Relaxed structures: Pm-3m HfIr3(110) on Pnma GdScO3(100)

2 cells of HfIr3(110) on 1 of GdScO3(100), with [1-10] along [001]; the film is strained by +0.7% and −1.8% in the plane and +0.2% along its normal. The learned potential PET-MAD placed the film on the substrate, for up to three pairs of terminations. DFT then relaxed up to 6 Å on each side of the interface, with the rest of the substrate held and the rest of the film rigid, and the same atoms of each slab alone.

The interface (14 Gd, 10 Hf, 30 Ir, 42 O and 14 Sc atoms), relaxed in r2SCAN+rVV10:
110
Lattice="5.4513 0 0 0 7.9097 0 0 0 46.08" pbc="T T F"
O 3.458 0.139 6.516
O 3.458 3.818 6.515
O 0.577 1.98 6.961
Gd 2.818 5.934 7.195
Sc 5.276 0.117 7.368
Sc 5.275 3.841 7.367
Gd 2.663 1.981 7.509
O 4.933 5.934 7.533
O 1.576 4.501 8.458
O 1.577 7.364 8.458
O 4.427 0.512 9.111
O 4.426 3.441 9.11
O 2.001 1.978 9.784
Gd 0.15 5.933 9.785
Sc 2.69 0.018 10.136
Sc 2.69 3.937 10.137
O 3.405 5.933 10.379
Gd 5.339 1.978 10.527
O 1.065 4.496 11.29
O 1.067 7.369 11.29
O 3.767 0.512 11.881
O 3.767 3.443 11.881
Gd 2.626 5.932 12.636
O 0.68 1.977 12.695
Sc 0 0 12.994
Sc 0 3.955 12.994
O 4.771 5.932 13.294
Gd 2.825 1.977 13.352
O 1.685 4.467 14.108
O 1.685 7.398 14.108
O 4.41 0.512 14.751
O 4.41 3.443 14.751
Gd 0.1 5.932 15.506
O 2.046 1.977 15.565
Sc 2.726 0 15.864
Sc 2.726 3.955 15.864
Gd 5.352 1.977 16.222
O 3.406 5.932 16.164
O 1.041 4.467 16.978
O 1.041 7.398 16.978
O 3.767 0.512 17.621
O 3.767 3.443 17.621
O 0.68 1.977 18.435
Gd 2.626 5.932 18.376
Sc 0 0 18.734
Sc 0 3.955 18.734
O 4.771 5.932 19.034
Gd 2.825 1.977 19.092
O 1.685 4.467 19.848
O 1.685 7.398 19.848
O 4.402 0.513 20.472
O 4.402 3.441 20.472
O 2.061 1.977 21.333
Gd 0.096 5.932 21.255
Sc 2.729 0.004 21.579
Sc 2.729 3.95 21.579
O 3.373 5.932 21.864
Gd 5.338 1.977 21.972
O 1.048 4.438 22.697
O 1.048 7.427 22.697
O 3.811 0.517 23.328
O 3.811 3.437 23.328
Gd 2.675 5.932 24.057
O 0.572 1.977 24.187
Sc 0.01 4.025 24.46
O 4.821 5.932 24.52
Sc 0.01 7.839 24.46
Gd 2.709 1.977 24.695
O 1.905 4.173 25.315
O 1.905 7.691 25.315
Hf 1.803 4.043 27.326
Hf 1.803 7.819 27.326
Ir 4.546 0.02 27.391
Ir 4.546 3.931 27.391
Ir 0.435 1.976 28.629
Ir 3.182 1.976 28.563
Ir 3.22 5.931 28.638
Ir 0.42 5.93 28.658
Ir 1.817 0.001 30.064
Hf 4.542 0.01 30.118
Hf 4.542 3.941 30.118
Ir 1.817 3.951 30.064
Ir 0.457 1.976 31.443
Ir 3.178 1.976 31.441
Ir 0.455 5.93 31.453
Ir 3.179 5.931 31.453
Hf 1.816 3.953 32.843
Ir 4.541 3.953 32.842
Hf 1.816 7.907 32.843
Ir 4.541 7.908 32.842
Ir 0.454 1.976 34.233
Ir 3.18 1.974 34.234
Ir 0.454 5.931 34.233
Ir 3.18 5.929 34.234
Ir 1.816 3.953 35.612
Hf 4.54 3.954 35.623
Ir 1.816 7.907 35.612
Hf 4.54 7.909 35.623
Ir 0.46 1.974 37.006
Ir 3.173 1.976 37.006
Ir 0.46 5.928 37.006
Ir 3.173 5.931 37.006
Hf 1.814 3.954 38.381
Hf 1.814 7.909 38.381
Ir 4.541 3.953 38.461
Ir 4.541 7.908 38.461
Ir 0.457 1.975 39.656
Ir 3.184 1.972 39.654
Ir 0.457 5.93 39.656
Ir 3.184 5.927 39.654

The strained slab of Pm-3m HfIr3(110) alone (10 Hf and 30 Ir atoms), relaxed in r2SCAN+rVV10:
40
Lattice="5.4513 0 0 0 7.9097 0 0 0 25.6" pbc="T T F"
Hf 1.782 0 6.67
Ir 4.507 0 6.71
Hf 1.782 3.955 6.67
Ir 4.507 3.955 6.71
Ir 0.403 1.977 7.91
Ir 3.16 1.977 7.91
Ir 0.403 5.932 7.91
Ir 3.16 5.932 7.91
Ir 1.782 0 9.31
Ir 1.782 3.955 9.31
Hf 4.507 0 9.387
Hf 4.507 3.955 9.387
Ir 0.42 1.977 10.741
Ir 3.143 1.977 10.741
Ir 0.42 5.932 10.741
Ir 3.143 5.932 10.741
Hf 1.782 0 12.129
Ir 4.506 0 12.128
Hf 1.782 3.954 12.129
Ir 4.506 3.955 12.128
Ir 0.419 1.978 13.519
Ir 3.146 1.976 13.52
Ir 0.419 5.932 13.519
Ir 3.146 5.931 13.52
Ir 1.782 0 14.898
Hf 4.506 0.001 14.91
Ir 1.782 3.954 14.898
Hf 4.506 3.955 14.91
Ir 0.426 1.975 16.292
Ir 3.139 1.978 16.293
Ir 0.426 5.93 16.292
Ir 3.139 5.933 16.293
Hf 1.78 0.001 17.667
Ir 4.507 0 17.747
Hf 1.78 3.956 17.667
Ir 4.507 3.955 17.747
Ir 0.423 1.977 18.942
Ir 3.15 1.974 18.94
Ir 0.423 5.932 18.942
Ir 3.15 5.928 18.94

The interface (14 Gd, 10 Hf, 30 Ir, 42 O and 14 Sc atoms), relaxed in r2SCAN+rVV10:
110
Lattice="5.4513 0 0 0 7.9097 0 0 0 46.08" pbc="T T F"
O 3.458 0.139 6.604
O 3.458 3.818 6.603
O 0.577 1.98 7.05
Gd 2.818 5.934 7.283
Sc 5.276 0.117 7.456
Sc 5.275 3.841 7.455
Gd 2.663 1.981 7.597
O 4.933 5.934 7.621
O 1.576 4.501 8.546
O 1.577 7.364 8.546
O 4.427 0.512 9.2
O 4.426 3.441 9.198
O 2.001 1.978 9.872
Gd 0.15 5.933 9.873
Sc 2.69 0.018 10.224
Sc 2.69 3.937 10.225
O 3.405 5.933 10.467
Gd 5.339 1.978 10.615
O 1.065 4.496 11.378
O 1.067 7.369 11.378
O 3.767 0.512 11.969
O 3.767 3.443 11.969
Gd 2.626 5.932 12.724
O 0.68 1.977 12.783
Sc 0 0 13.082
Sc 0 3.955 13.082
Gd 2.825 1.977 13.44
O 4.771 5.932 13.382
O 1.685 4.467 14.195
O 1.685 7.398 14.195
O 4.41 0.512 14.839
O 4.41 3.443 14.839
Gd 0.1 5.932 15.594
O 2.046 1.977 15.653
Sc 2.726 0 15.952
Sc 2.726 3.955 15.952
Gd 5.352 1.977 16.31
O 3.406 5.932 16.252
O 1.041 4.467 17.066
O 1.041 7.398 17.066
O 3.767 0.512 17.709
O 3.767 3.443 17.709
O 0.68 1.977 18.523
Gd 2.626 5.932 18.464
Sc 0 0 18.822
Sc 0 3.955 18.822
O 4.771 5.932 19.122
Gd 2.825 1.977 19.18
O 1.685 4.467 19.936
O 1.685 7.398 19.936
O 4.397 3.43 20.545
O 4.398 0.499 20.555
Gd 0.125 5.953 21.313
O 2.074 1.981 21.431
Sc 2.736 0.012 21.69
Sc 2.754 3.962 21.684
O 3.429 5.944 21.989
Gd 5.338 1.957 22.056
O 1.062 4.5 22.775
O 1.046 7.409 22.81
O 3.849 0.494 23.426
O 3.877 3.435 23.381
O 0.611 1.998 24.242
Gd 2.715 6.012 24.174
Sc 0.09 4.006 24.509
Sc 0.05 7.888 24.635
Gd 2.752 2.014 24.816
O 4.794 5.884 24.998
O 1.973 4.217 25.292
O 1.933 7.753 25.353
Ir 4.477 4.776 27.13
Ir 1.681 0.645 27.22
Ir 4.395 0.757 27.248
Ir 1.811 4.691 27.233
Hf 0.351 2.742 28.488
Ir 3.077 2.733 28.482
Ir 3.081 6.688 28.519
Hf 0.349 6.638 28.575
Ir 1.712 0.773 29.905
Ir 4.437 0.766 29.936
Ir 1.714 4.703 29.925
Ir 4.431 4.69 29.884
Ir 0.366 2.735 31.292
Hf 3.083 2.732 31.311
Ir 0.364 6.679 31.307
Hf 3.084 6.683 31.299
Ir 1.721 0.753 32.689
Ir 4.448 0.752 32.69
Ir 1.721 4.708 32.689
Ir 4.448 4.706 32.69
Hf 0.358 2.73 34.081
Ir 3.083 2.73 34.081
Hf 0.358 6.685 34.081
Ir 3.083 6.685 34.081
Ir 1.716 0.751 35.47
Ir 4.455 0.751 35.471
Ir 1.716 4.706 35.47
Ir 4.455 4.706 35.471
Hf 3.082 2.73 36.833
Hf 3.082 6.685 36.833
Ir 0.359 2.729 36.891
Ir 0.359 6.684 36.891
Ir 1.728 0.749 38.302
Ir 4.444 0.749 38.295
Ir 1.728 4.704 38.302
Ir 4.444 4.704 38.295
Hf 0.356 2.729 39.548
Ir 3.084 2.727 39.519
Hf 0.356 6.683 39.548
Ir 3.084 6.682 39.519

The strained slab of Pm-3m HfIr3(110) alone (10 Hf and 30 Ir atoms), relaxed in r2SCAN+rVV10:
40
Lattice="5.4513 0 0 0 7.9097 0 0 0 25.6" pbc="T T F"
Ir 1.762 0.8 6.654
Ir 4.497 0.8 6.654
Ir 1.762 4.755 6.654
Ir 4.497 4.755 6.654
Hf 0.404 2.777 7.924
Ir 3.13 2.778 7.935
Hf 0.404 6.732 7.924
Ir 3.13 6.732 7.935
Ir 1.773 0.8 9.303
Ir 4.486 0.8 9.303
Ir 1.773 4.755 9.303
Ir 4.486 4.755 9.303
Ir 0.404 2.777 10.698
Hf 3.13 2.777 10.718
Ir 0.404 6.732 10.698
Hf 3.13 6.732 10.718
Ir 1.767 0.801 12.081
Ir 4.493 0.799 12.082
Ir 1.767 4.755 12.081
Ir 4.493 4.754 12.082
Hf 0.404 2.777 13.473
Ir 3.128 2.778 13.473
Hf 0.404 6.732 13.473
Ir 3.128 6.733 13.473
Ir 1.761 0.799 14.862
Ir 4.5 0.799 14.863
Ir 1.761 4.754 14.862
Ir 4.5 4.754 14.863
Hf 3.128 2.778 16.224
Hf 3.128 6.733 16.224
Ir 0.405 2.777 16.282
Ir 0.405 6.731 16.282
Ir 1.773 0.797 17.694
Ir 4.489 0.797 17.687
Ir 1.773 4.752 17.694
Ir 4.489 4.751 17.687
Hf 0.402 2.776 18.94
Ir 3.129 2.775 18.91
Hf 0.402 6.731 18.94
Ir 3.129 6.73 18.91
